Relaxed structures from a DFT study of MeCHO adsorbed on bare β-Mo2N(001)

They can include metastable forms and reference structures, such as a clean host or a free molecule. Learned potentials proposed many of the starting structures, and made any amorphous part.

A slab (C2H4Mo64N32O), relaxed in r2SCAN+rVV10 with the first 48 atoms held:
103
Lattice="12.0144 0 0 0 12.0144 0 0 0 27" pbc="T T F"
Mo 3.004 0 5
Mo 9.011 0 5
Mo 0 3.004 5
Mo 6.007 3.004 5
Mo 3.004 6.007 5
Mo 9.011 6.007 5
Mo 0 9.011 5
Mo 6.007 9.011 5
N 4.505 1.502 5.111
N 10.513 1.502 5.111
N 1.502 4.505 5.111
N 7.509 4.505 5.111
N 4.505 7.509 5.111
N 10.513 7.509 5.111
N 1.502 10.513 5.111
N 7.509 10.513 5.111
Mo 0 0 5.221
Mo 6.007 0 5.221
Mo 3.004 3.004 5.221
Mo 9.011 3.004 5.221
Mo 0 6.007 5.221
Mo 6.007 6.007 5.221
Mo 3.004 9.011 5.221
Mo 9.011 9.011 5.221
Mo 1.502 1.502 6.975
Mo 7.509 1.502 6.975
Mo 4.505 4.505 6.975
Mo 10.513 4.505 6.975
Mo 1.502 7.509 6.975
Mo 7.509 7.509 6.975
Mo 4.505 10.513 6.975
Mo 10.513 10.513 6.975
N 3.004 0 7.085
N 9.011 0 7.085
N 0 3.004 7.085
N 6.007 3.004 7.085
N 3.004 6.007 7.085
N 9.011 6.007 7.085
N 0 9.011 7.085
N 6.007 9.011 7.085
Mo 4.505 1.502 7.196
Mo 10.513 1.502 7.196
Mo 1.502 4.505 7.196
Mo 7.509 4.505 7.196
Mo 4.505 7.509 7.196
Mo 10.513 7.509 7.196
Mo 1.502 10.513 7.196
Mo 7.509 10.513 7.196
N 1.487 1.511 9.077
N 7.503 1.5 9.079
N 4.514 4.512 9.087
N 10.523 4.5 9.079
N 1.512 7.513 9.078
N 7.52 7.503 9.076
Mo 9.009 9.015 9.139
N 4.505 10.519 9.085
N 10.507 10.516 9.066
Mo 11.99 0.005 9.184
Mo 3 3.019 9.18
Mo 9.006 2.994 9.178
Mo 0.018 6 9.187
Mo 6.029 6.016 9.213
Mo 3.003 9.031 9.175
Mo 5.991 12.011 9.208
Mo 2.995 0.024 9.283
Mo 9.04 0.029 9.299
Mo -0.001 3.007 9.311
Mo 6.006 3.002 9.316
Mo 2.977 5.983 9.304
Mo 9.015 6 9.292
Mo 0.003 9.012 9.298
Mo 6.021 9.02 9.258
Mo 4.505 1.484 10.983
Mo 10.501 1.505 10.975
Mo 1.507 4.512 10.974
Mo 7.512 4.522 10.981
Mo 10.532 7.51 10.959
Mo 4.534 7.561 10.982
Mo 7.455 10.416 11.022
Mo 1.493 10.521 10.962
Mo 1.532 1.485 11.061
Mo 7.529 1.489 11.068
Mo 4.476 4.484 11.073
Mo 10.48 4.523 11.065
Mo 1.438 7.481 11.067
Mo 7.414 7.563 11.095
Mo 4.574 10.406 11.106
Mo 10.572 10.549 11.057
N 9.096 8.998 11.241
N 2.907 9.012 11.308
N 0.011 0.04 11.384
N 5.999 0.037 11.365
N 2.992 2.998 11.378
N 9.007 3.001 11.37
N 5.987 5.961 11.369
N 12 5.967 11.388
O 6.851 8.978 12.598
C 5.458 9.112 12.699
H 4.996 8.067 12.9
C 5.055 9.897 13.945
H 5.468 10.908 13.908
H 3.967 9.963 14.028
H 5.437 9.409 14.849

A slab (C2H4Mo64N32O), relaxed in r2SCAN+rVV10 with the first 48 atoms held:
103
Lattice="12.0144 0 0 0 12.0144 0 0 0 27" pbc="T T F"
Mo 3.004 0 5
Mo 9.011 0 5
Mo 0 3.004 5
Mo 6.007 3.004 5
Mo 3.004 6.007 5
Mo 9.011 6.007 5
Mo 0 9.011 5
Mo 6.007 9.011 5
N 4.505 1.502 5.111
N 10.513 1.502 5.111
N 1.502 4.505 5.111
N 7.509 4.505 5.111
N 4.505 7.509 5.111
N 10.513 7.509 5.111
N 1.502 10.513 5.111
N 7.509 10.513 5.111
Mo 0 0 5.221
Mo 6.007 0 5.221
Mo 3.004 3.004 5.221
Mo 9.011 3.004 5.221
Mo 0 6.007 5.221
Mo 6.007 6.007 5.221
Mo 3.004 9.011 5.221
Mo 9.011 9.011 5.221
Mo 1.502 1.502 6.975
Mo 7.509 1.502 6.975
Mo 4.505 4.505 6.975
Mo 10.513 4.505 6.975
Mo 1.502 7.509 6.975
Mo 7.509 7.509 6.975
Mo 4.505 10.513 6.975
Mo 10.513 10.513 6.975
N 3.004 0 7.085
N 9.011 0 7.085
N 0 3.004 7.085
N 6.007 3.004 7.085
N 3.004 6.007 7.085
N 9.011 6.007 7.085
N 0 9.011 7.085
N 6.007 9.011 7.085
Mo 4.505 1.502 7.196
Mo 10.513 1.502 7.196
Mo 1.502 4.505 7.196
Mo 7.509 4.505 7.196
Mo 4.505 7.509 7.196
Mo 10.513 7.509 7.196
Mo 1.502 10.513 7.196
Mo 7.509 10.513 7.196
N 1.494 1.505 9.08
N 7.488 1.495 9.073
N 4.498 4.498 9.083
N 10.502 4.505 9.084
N 1.509 7.516 9.083
N 7.517 7.506 9.08
N 4.513 10.509 9.056
N 10.514 10.509 9.065
Mo 12.012 12.01 9.133
Mo 2.993 2.985 9.224
Mo 8.995 3.005 9.185
Mo 6.005 6.005 9.181
Mo 12.01 6.02 9.18
Mo 3.014 9.028 9.202
Mo 9.03 9.005 9.185
Mo 5.999 12.007 9.174
Mo 9.008 0.004 9.298
Mo 0.007 3.006 9.299
Mo 6.05 3.045 9.29
Mo 3.002 6.002 9.315
Mo 9.013 6.008 9.312
Mo 6.008 8.999 9.301
Mo 11.979 8.977 9.294
Mo 2.973 11.981 9.253
Mo 10.496 1.499 10.962
Mo 1.497 4.507 10.98
Mo 7.501 4.498 10.97
Mo 4.509 7.519 10.986
Mo 10.52 7.511 10.976
Mo 7.529 10.506 10.974
Mo 1.549 10.604 11.007
Mo 1.606 1.439 11.098
Mo 4.49 1.447 11.083
Mo 7.587 1.556 11.062
Mo 4.543 4.514 11.069
Mo 10.552 4.492 11.069
Mo 1.476 7.495 11.068
Mo 7.476 7.531 11.063
Mo 10.446 10.49 11.055
Mo 4.415 10.555 11.083
N 11.938 0.015 11.239
N 6.11 11.993 11.286
N 2.998 3.072 11.365
N 9.035 3.055 11.393
N 6.02 6.011 11.376
N 12.005 6.011 11.384
N 2.98 8.962 11.353
N 9.007 8.97 11.386
O 2.183 12.008 12.623
C 3.566 12 12.653
H 4.713 1.936 13.013
H 3.954 10.995 13.057
C 4.196 1.051 13.528
H 4.995 0.645 14.146
H 3.43 1.535 14.135

A slab (C2H4Mo64N32O), relaxed in r2SCAN+rVV10 with the first 48 atoms held:
103
Lattice="12.0144 0 0 0 12.0144 0 0 0 27" pbc="T T F"
Mo 3.004 0 5
Mo 9.011 0 5
Mo 0 3.004 5
Mo 6.007 3.004 5
Mo 3.004 6.007 5
Mo 9.011 6.007 5
Mo 0 9.011 5
Mo 6.007 9.011 5
N 4.505 1.502 5.111
N 10.513 1.502 5.111
N 1.502 4.505 5.111
N 7.509 4.505 5.111
N 4.505 7.509 5.111
N 10.513 7.509 5.111
N 1.502 10.513 5.111
N 7.509 10.513 5.111
Mo 0 0 5.221
Mo 6.007 0 5.221
Mo 3.004 3.004 5.221
Mo 9.011 3.004 5.221
Mo 0 6.007 5.221
Mo 6.007 6.007 5.221
Mo 3.004 9.011 5.221
Mo 9.011 9.011 5.221
Mo 1.502 1.502 6.975
Mo 7.509 1.502 6.975
Mo 4.505 4.505 6.975
Mo 10.513 4.505 6.975
Mo 1.502 7.509 6.975
Mo 7.509 7.509 6.975
Mo 4.505 10.513 6.975
Mo 10.513 10.513 6.975
N 3.004 0 7.085
N 9.011 0 7.085
N 0 3.004 7.085
N 6.007 3.004 7.085
N 3.004 6.007 7.085
N 9.011 6.007 7.085
N 0 9.011 7.085
N 6.007 9.011 7.085
Mo 4.505 1.502 7.196
Mo 10.513 1.502 7.196
Mo 1.502 4.505 7.196
Mo 7.509 4.505 7.196
Mo 4.505 7.509 7.196
Mo 10.513 7.509 7.196
Mo 1.502 10.513 7.196
Mo 7.509 10.513 7.196
N 1.501 1.497 9.102
N 7.518 1.496 9.064
Mo 8.969 3.026 9.116
N 4.519 4.505 9.066
N 10.508 4.492 9.062
N 1.501 7.511 9.077
N 7.502 7.502 9.075
N 4.509 10.522 9.08
N 10.506 10.514 9.1
Mo 6.025 0.004 9.172
Mo 3.031 3.009 9.162
Mo 6.007 5.995 9.168
Mo 12.009 5.995 9.175
Mo 3.031 9 9.17
Mo 8.994 8.995 9.179
Mo 0.022 11.999 9.217
Mo 3.003 0.034 9.32
Mo 6.019 3.009 9.308
Mo 12.009 2.993 9.295
Mo 3.011 6.014 9.298
Mo 8.998 5.993 9.299
Mo 6.002 9.009 9.309
Mo 12.009 8.999 9.289
Mo 9.028 11.99 9.331
Mo 1.523 4.527 10.937
Mo 10.522 7.489 10.941
Mo 1.343 10.562 10.881
Mo 4.507 1.497 10.963
Mo 10.627 1.552 11.036
Mo 7.524 4.506 10.977
Mo 10.502 4.55 11.046
Mo 4.518 7.496 10.97
Mo 7.511 10.516 10.968
Mo 7.506 1.5 11.055
Mo 1.436 1.571 11.148
Mo 4.499 4.505 11.06
Mo 1.562 7.481 11.059
Mo 7.525 7.506 11.064
Mo 10.488 10.42 11.107
Mo 4.479 10.47 11.064
N 9.019 2.999 11.31
N 6.015 5.995 11.347
N 3.013 2.998 11.351
N 0.016 6.013 11.364
N 3.01 8.988 11.357
N 8.989 8.977 11.396
N 6 11.999 11.352
N 11.971 1.069 12.408
O 12.003 10.747 12.52
C 11.949 11.961 13.31
H 2.033 11.94 13.758
H 10.989 11.938 13.846
C 1.082 11.955 14.3
H 1.043 0.838 14.918
H 1.023 11.074 14.941

A slab (C2H4Mo64N32O), relaxed in rev-vdW-DF2 with the first 48 atoms held:
103
Lattice="12.0456 0 0 0 12.0456 0 0 0 27.0702" pbc="T T F"
Mo 3.012 0 5.013
Mo 9.034 0 5.013
Mo 0 3.012 5.013
Mo 6.023 3.012 5.013
Mo 3.012 6.023 5.013
Mo 9.034 6.023 5.013
Mo 0 9.034 5.013
Mo 6.023 9.034 5.013
N 4.517 1.506 5.124
N 10.54 1.506 5.124
N 1.506 4.517 5.124
N 7.529 4.517 5.124
N 4.517 7.529 5.124
N 10.54 7.529 5.124
N 1.506 10.54 5.124
N 7.529 10.54 5.124
Mo 0 0 5.235
Mo 6.023 0 5.235
Mo 3.012 3.012 5.235
Mo 9.034 3.012 5.235
Mo 0 6.023 5.235
Mo 6.023 6.023 5.235
Mo 3.012 9.034 5.235
Mo 9.034 9.034 5.235
Mo 1.506 1.506 6.993
Mo 7.529 1.506 6.993
Mo 4.517 4.517 6.993
Mo 10.54 4.517 6.993
Mo 1.506 7.529 6.993
Mo 7.529 7.529 6.993
Mo 4.517 10.54 6.993
Mo 10.54 10.54 6.993
N 3.012 0 7.103
N 9.034 0 7.103
N 0 3.012 7.103
N 6.023 3.012 7.103
N 3.012 6.023 7.103
N 9.034 6.023 7.103
N 0 9.034 7.103
N 6.023 9.034 7.103
Mo 4.517 1.506 7.215
Mo 10.54 1.506 7.215
Mo 1.506 4.517 7.215
Mo 7.529 4.517 7.215
Mo 4.517 7.529 7.215
Mo 10.54 7.529 7.215
Mo 1.506 10.54 7.215
Mo 7.529 10.54 7.215
N 1.495 1.498 9.108
N 7.522 1.512 9.099
N 4.512 4.523 9.108
N 10.536 4.513 9.107
N 1.518 7.519 9.103
N 7.535 7.532 9.101
N 4.521 10.535 9.094
N 10.542 10.531 9.097
Mo 6.027 0.001 9.178
Mo 2.998 3.017 9.209
Mo 9.02 3.006 9.227
Mo 0.001 6.012 9.205
Mo 6.029 6.037 9.205
Mo 3.028 9.027 9.206
Mo 9.041 9.04 9.213
Mo 12.036 12.026 9.214
Mo 3.011 -0.001 9.319
Mo 0.028 3.033 9.317
Mo 6.019 3.014 9.311
Mo 3.015 6.02 9.331
Mo 9.036 6.021 9.332
Mo 0.012 9.011 9.309
Mo 5.998 9.01 9.317
Mo 9.024 12.029 9.277
Mo 4.5 1.51 11.001
Mo 10.509 1.469 11.028
Mo 1.501 4.512 11.011
Mo 7.528 4.504 11.016
Mo 4.528 7.528 11.013
Mo 10.541 7.543 11.016
Mo 1.528 10.53 11.001
Mo 7.597 1.424 11.122
Mo 1.568 1.544 11.103
Mo 4.542 4.501 11.101
Mo 10.566 4.531 11.1
Mo 1.486 7.542 11.093
Mo 7.504 7.506 11.098
Mo 4.475 10.511 11.089
Mo 7.585 10.625 11.055
Mo 10.5 10.649 11.159
N 0.109 0.013 11.342
N 5.938 0.007 11.292
N 9.025 8.995 11.344
N 3.027 3.05 11.41
N 9.036 3.048 11.373
N 0.011 6.026 11.392
N 6.014 6.014 11.397
N 3.009 9.002 11.403
O 8.21 0.016 12.657
C 9.605 12.008 12.683
H 10.037 0.989 12.993
H 10.787 10.121 13.122
C 10.204 10.98 13.625
H 9.409 10.465 14.181
H 10.954 11.413 14.3

A slab (C2H4Mo64N32O), relaxed in vdW-DF2 with the first 48 atoms held:
103
Lattice="12.3616 0 0 0 12.3616 0 0 0 27.7803" pbc="T T F"
Mo 3.091 0 5.144
Mo 9.271 0 5.144
Mo 0 3.091 5.144
Mo 6.181 3.091 5.144
Mo 3.091 6.181 5.144
Mo 9.271 6.181 5.144
Mo 0 9.271 5.144
Mo 6.181 9.271 5.144
N 4.635 1.545 5.259
N 10.817 1.545 5.259
N 1.545 4.635 5.259
N 7.726 4.635 5.259
N 4.635 7.726 5.259
N 10.817 7.726 5.259
N 1.545 10.817 5.259
N 7.726 10.817 5.259
Mo 0 0 5.372
Mo 6.181 0 5.372
Mo 3.091 3.091 5.372
Mo 9.271 3.091 5.372
Mo 0 6.181 5.372
Mo 6.181 6.181 5.372
Mo 3.091 9.271 5.372
Mo 9.271 9.271 5.372
Mo 1.545 1.545 7.177
Mo 7.726 1.545 7.177
Mo 4.635 4.635 7.177
Mo 10.817 4.635 7.177
Mo 1.545 7.726 7.177
Mo 7.726 7.726 7.177
Mo 4.635 10.817 7.177
Mo 10.817 10.817 7.177
N 3.091 0 7.29
N 9.271 0 7.29
N 0 3.091 7.29
N 6.181 3.091 7.29
N 3.091 6.181 7.29
N 9.271 6.181 7.29
N 0 9.271 7.29
N 6.181 9.271 7.29
Mo 4.635 1.545 7.404
Mo 10.817 1.545 7.404
Mo 1.545 4.635 7.404
Mo 7.726 4.635 7.404
Mo 4.635 7.726 7.404
Mo 10.817 7.726 7.404
Mo 1.545 10.817 7.404
Mo 7.726 10.817 7.404
N 7.713 1.555 9.348
N 7.731 7.726 9.345
N 4.645 10.812 9.342
N 1.529 1.534 9.367
N 4.63 4.643 9.363
N 10.808 4.627 9.366
N 1.562 7.717 9.357
Mo 9.269 9.268 9.449
N 10.814 10.803 9.371
Mo 6.185 12.358 9.409
Mo 3.078 3.1 9.459
Mo 9.246 3.082 9.49
Mo 0.002 6.167 9.454
Mo 6.191 6.197 9.453
Mo 3.115 9.267 9.457
Mo 9.258 12.345 9.548
Mo 12.349 12.331 9.482
Mo 3.092 0.003 9.602
Mo 0.039 3.123 9.613
Mo 6.178 3.093 9.601
Mo 3.091 6.176 9.622
Mo 9.275 6.18 9.62
Mo 0.013 9.243 9.593
Mo 6.142 9.231 9.603
Mo 4.62 1.532 11.306
Mo 10.796 1.536 11.315
Mo 1.539 4.626 11.32
Mo 7.728 4.612 11.326
Mo 4.643 7.721 11.321
Mo 10.801 7.761 11.319
Mo 1.563 10.808 11.305
Mo 7.833 1.469 11.43
Mo 1.634 1.587 11.415
Mo 4.668 4.605 11.409
Mo 10.858 4.681 11.412
Mo 1.509 7.743 11.402
Mo 7.681 7.699 11.4
Mo 4.571 10.763 11.395
Mo 7.79 10.896 11.352
Mo 10.804 10.996 11.47
N 6.086 0.007 11.556
N 9.272 9.232 11.626
N 0.14 0.042 11.671
N 3.115 3.139 11.724
N 9.295 3.15 11.692
N 0.017 6.194 11.709
N 6.168 6.166 11.704
N 3.074 9.225 11.717
O 8.427 0.003 12.981
C 9.844 12.286 13.097
H 10.241 0.931 13.399
H 10.981 10.443 13.679
C 10.356 11.259 14.123
H 9.51 10.754 14.592
H 10.996 11.721 14.876
